Relaxed structures: Fm-3m Pt(111) on P42/mnm CoF2(101)

4 cells of Pt(111) on 1 of CoF2(101), with [1-21] along [010]; the film is strained by +0.9% and −3.9% in the plane and +2.1% along its normal. The learned potential PET-MAD placed the film on the substrate, for up to three pairs of terminations. DFT then relaxed up to 6 Å on each side of the interface, with the rest of the substrate held and the rest of the film rigid, and the same atoms of each slab alone.

The interface (Co14F28Pt24), relaxed in r2SCAN+rVV10:
66
Lattice="4.6316 0 0 0 5.6176 0 0 0 44.8" pbc="T T F"
F 0.913 1.052 6.928
F 1.4 3.862 6.923
Co 2.172 2.292 7.722
Co 0.141 5.099 7.723
F 3.226 0.613 8.407
F 3.722 3.42 8.406
F 1.414 2.135 9.576
F 0.901 4.946 9.574
Co 2.35 0.492 10.283
Co 4.598 3.301 10.283
F 3.731 1.67 11.083
F 3.221 4.478 11.084
F 1.405 0.419 12.119
F 0.91 3.228 12.119
Co 0 1.578 12.914
Co 2.316 4.387 12.914
F 3.226 2.737 13.709
F 3.721 5.546 13.709
F 0.91 1.429 14.739
F 1.405 4.238 14.739
Co 2.316 2.588 15.535
Co 0 5.397 15.535
F 3.226 0.938 16.33
F 3.721 3.747 16.33
F 1.405 2.439 17.36
F 0.91 5.248 17.36
Co 2.316 0.789 18.156
Co 0 3.598 18.156
F 3.721 1.948 18.951
F 3.226 4.757 18.951
F 1.438 0.696 20.012
F 0.873 3.503 20.012
Co 4.607 1.838 20.795
Co 2.331 4.649 20.795
F 3.818 0.128 21.558
F 3.117 2.937 21.553
F 0.836 1.779 22.67
F 1.455 4.585 22.668
Co 0.069 0.107 23.478
Co 2.227 2.915 23.464
F 3.172 1.253 23.957
F 3.743 4.058 23.967
Pt 1.136 2.799 26.098
Pt 1.081 5.615 26.085
Pt 3.42 1.395 26.22
Pt 3.426 4.218 26.226
Pt 0.035 0.831 28.528
Pt 2.352 2.209 28.545
Pt 2.361 5.008 28.53
Pt 0.044 3.636 28.55
Pt 1.299 0.286 30.846
Pt 3.618 1.692 30.886
Pt 1.297 3.097 30.867
Pt 3.614 4.502 30.901
Pt 2.708 0.034 33.196
Pt 0.392 1.439 33.196
Pt 2.708 2.843 33.196
Pt 0.392 4.247 33.196
Pt 4.259 0.033 35.493
Pt 1.943 1.437 35.493
Pt 4.259 2.841 35.493
Pt 1.943 4.246 35.493
Pt 1.172 0.035 37.832
Pt 3.487 1.439 37.832
Pt 1.172 2.844 37.832
Pt 3.487 4.248 37.832

The strained slab of Fm-3m Pt(111) alone (Pt24), relaxed in r2SCAN+rVV10:
24
Lattice="4.6316 0 0 0 5.6176 0 0 0 25.6" pbc="T T F"
Pt 0.292 1.399 7.064
Pt 2.608 2.804 7.064
Pt 0.293 4.208 7.064
Pt 2.608 5.613 7.065
Pt 4.192 0.011 9.373
Pt 1.876 1.415 9.373
Pt 4.191 2.82 9.373
Pt 1.876 4.224 9.373
Pt 1.139 0.022 11.66
Pt 3.455 1.427 11.66
Pt 1.139 2.831 11.659
Pt 3.455 4.236 11.659
Pt 2.708 0.027 13.945
Pt 0.392 1.431 13.945
Pt 2.708 2.836 13.945
Pt 0.392 4.24 13.945
Pt 4.259 0.025 16.243
Pt 1.943 1.429 16.243
Pt 4.259 2.834 16.243
Pt 1.943 4.238 16.243
Pt 1.172 0.028 18.582
Pt 3.487 1.432 18.582
Pt 1.172 2.836 18.582
Pt 3.487 4.241 18.582
